Relaxed point defects in Rb4Ag2H3I4F5 (P1)

Each is one defect in a periodic cell, named by the atoms that it adds and removes. Nearby atoms may have rearranged, and its site needn't be the most stable one. Unless it was free, the lattice is the bulk crystal's, which may come from another functional.

O in place of one F atom (Ag8F19H12I16ORb16, charge -1), loosely relaxed in r2SCAN+rVV10:
72
Lattice="4.95 -1.3497 10.4963 9.1706 9.3429 -0.001 -9.3057 9.3443 0.0002" pbc="T T T"
Rb -0.143 18.648 0.034
F 6.9 11.019 0.94
H -2.184 2.75 1.02
F -2.362 10.792 0.951
H -2.212 11.906 1.025
F -2.077 3.947 1.121
F -2.045 13.042 1.14
F -5.351 11.601 1.247
F 3.933 11.677 1.238
H 3.143 2.864 1.367
H 3.098 12.239 1.38
F 2.082 3.588 1.591
F 2.02 12.942 1.626
F 0.533 15.72 1.644
F -4.434 6.176 1.749
F 0.45 6.34 1.689
H 1.062 7.326 1.734
H 1.166 16.676 1.692
F 4.804 5.948 1.787
H -4.398 7.211 1.775
F -7.3 8.212 1.801
F 1.702 8.236 1.803
F 7.472 8.319 1.818
F -4.202 8.477 1.825
H 1.205 2.64 1.879
H 4.761 7.511 1.891
F -1.883 8.221 1.91
H -2.885 8.391 1.85
H 5.959 8.495 1.918
H 1.151 11.973 1.892
F 0.614 1.833 2.044
O 4.95 8.494 1.962
F 0.575 11.151 2.024
Rb 7.315 5.876 2.939
Rb -1.784 5.708 3.189
Rb 2.71 5.759 3.342
Rb 3.011 10.006 3.436
Rb 2.577 15.055 3.432
Rb -6.346 10.118 3.519
Rb 7.439 10.291 3.587
Rb -1.719 10.441 3.645
I 5.165 3.465 5.01
I 5.085 12.762 4.993
I 0.473 3.462 5.222
I -4.062 7.822 5.189
I 0.379 12.854 5.231
I 9.686 7.933 5.317
I 0.445 7.952 5.307
I 5.192 7.75 5.367
Ag 2.899 3.539 6.696
Ag 2.802 12.818 6.681
Ag 2.82 7.846 6.831
Ag 7.281 12.826 6.823
Ag 2.785 17.196 6.8
Ag 7.333 3.578 6.851
Ag 7.438 7.825 7.033
Ag -1.871 7.87 6.956
I 3.009 1.047 8.075
I 2.926 10.381 8.119
I -1.971 10.387 8.296
I 7.299 10.367 8.356
I 2.8 14.965 8.521
I 2.788 5.638 8.605
I -1.812 5.638 8.673
I 7.447 5.629 8.785
Rb 0.498 8.319 9.897
Rb 9.876 8.268 9.966
Rb 0.639 3.118 10.054
Rb 0.605 12.485 10.135
Rb 5.118 3.205 10.169
Rb 5.061 12.571 10.176
Rb 4.887 8.007 10.432

O in place of one F atom (Ag8F19H12I16ORb16, charge +1), loosely relaxed in r2SCAN+rVV10:
72
Lattice="4.95 -1.3497 10.4963 9.1706 9.3429 -0.001 -9.3057 9.3443 0.0002" pbc="T T T"
Rb 0.12 4.676 0.036
Rb -0.072 9.433 0.044
Rb -0.104 18.459 0.287
F 7.02 10.86 0.84
H -2.149 2.602 1.038
F -2.655 10.926 1.092
H -2.41 12.003 1.139
F 4.027 11.602 1.247
F -2.175 13.157 1.228
F 2.457 3.42 1.349
F -2.132 3.757 1.27
H 3.21 12.174 1.412
H 1.556 2.661 1.677
F 2.141 12.902 1.713
F 0.416 15.76 1.743
F -4.488 6.188 1.786
F 4.825 6.239 1.755
H -4.473 7.222 1.783
H 4.793 7.267 1.774
F -1.964 8.237 1.844
H -2.976 8.41 1.812
F -4.277 8.499 1.782
F 4.927 8.558 1.827
F 0.817 1.93 1.948
F 1.718 8.336 1.943
H 1.197 12.029 1.942
H 1.177 16.632 1.877
F 0.472 6.431 2
H 1.091 7.439 1.966
F -7.272 8.117 2.029
H 6.214 8.455 1.952
F 7.221 8.269 2.062
F 0.506 11.291 2.076
Rb -1.859 5.731 3.244
Rb 7.47 5.722 3.2
Rb 2.69 5.627 3.408
Rb -6.312 10.188 3.501
Rb 2.558 14.995 3.533
Rb 2.946 10.139 3.563
Rb 7.598 10.56 3.607
Rb -1.659 10.371 3.673
I 5.219 3.429 4.975
I 5.122 12.786 5.06
I -4.069 7.843 5.15
I 5.215 7.803 5.211
I 0.508 3.498 5.391
I 9.644 7.987 5.408
I 0.415 7.983 5.549
I 0.386 12.742 5.498
Ag 2.987 3.589 6.701
Ag 2.778 17.048 6.719
Ag 7.261 4.052 6.772
Ag 2.949 7.842 6.828
Ag 2.921 12.818 6.806
Ag 7.248 12.856 6.931
Ag -1.988 7.604 6.967
Ag 7.309 7.831 7.06
I 3.34 0.995 7.892
I 3.041 10.351 8.18
I 7.303 10.368 8.389
I -2.815 10.229 8.508
I 2.982 5.624 8.616
I 2.891 15.001 8.612
I -1.839 5.589 8.861
I 7.401 5.721 8.96
O -1.05 10.355 9.548
Rb 0.655 8.145 9.726
Rb 9.918 8.343 9.826
Rb 0.681 12.578 10.036
Rb 0.7 3.135 10.083
Rb 5.072 12.486 10.327
H -1.362 10.68 10.432

O in place of one F atom (Ag8F19H12I16ORb16, atomic moments summing to 0.8 μB), loosely relaxed in r2SCAN+rVV10:
72
Lattice="4.95 -1.3497 10.4963 9.1706 9.3429 -0.001 -9.3057 9.3443 0.0002" pbc="T T T"
Rb -0.033 9.366 0.009
Rb 0.032 0.011 0.074
O -5.807 11.55 0.218
H 2.829 2.747 0.698
F -2.399 10.857 1.002
F 6.823 10.863 1.036
H -2.275 11.953 1.074
H 6.939 11.953 1.116
F -2.122 3.79 1.232
F 3.92 11.655 1.222
F -2.132 13.119 1.193
H 3.108 12.248 1.37
F -4.417 6.2 1.744
H -4.411 7.231 1.747
F 2.048 12.972 1.652
F 0.403 15.703 1.722
F 4.82 6.163 1.752
F 0.472 6.497 1.756
H 4.833 7.196 1.776
H 1.175 7.418 1.8
F -7.344 8.133 1.793
F 1.886 8.278 1.819
H -2.925 8.425 1.828
F -4.241 8.513 1.774
F 5.002 8.473 1.832
H 1.103 16.629 1.754
F 1.885 3.595 1.858
F -1.924 8.249 1.894
F 7.321 8.224 1.93
H 6.317 8.392 1.87
H 1.187 12.016 1.92
H 1.137 2.665 2.029
F 0.541 1.773 2.134
F 0.596 11.201 2.066
Rb -6.213 10.217 3.118
Rb -1.782 5.734 3.2
Rb 7.461 5.692 3.183
Rb 2.635 5.719 3.442
Rb 2.991 10.103 3.511
Rb 2.592 15.096 3.457
Rb -1.64 10.421 3.666
Rb 7.522 10.413 3.727
I 5.186 3.389 5.022
I 5.099 12.83 5.007
I 5.216 7.763 5.203
I -4.045 7.955 5.178
I 0.477 3.498 5.343
I 9.718 7.986 5.32
I 0.419 12.832 5.348
I 0.471 7.978 5.401
Ag 2.924 3.46 6.734
Ag 2.929 7.828 6.812
Ag 2.884 12.876 6.763
Ag 2.815 17.271 6.796
Ag 7.314 3.549 6.891
Ag 7.255 12.874 6.873
Ag -1.907 7.836 6.98
Ag 7.41 7.827 6.975
I 3.011 10.374 8.095
I 3.079 1.052 8.193
I 7.266 10.37 8.321
I -2.025 10.373 8.384
I 2.934 5.61 8.577
I 2.823 15.045 8.568
I -1.844 5.649 8.74
I 7.412 5.642 8.774
Rb 0.672 8.189 9.724
Rb 9.79 8.318 9.89
Rb 0.679 12.511 9.999
Rb 0.662 3.136 10.051
Rb 5.045 12.549 10.217
Rb 5.091 3.227 10.351
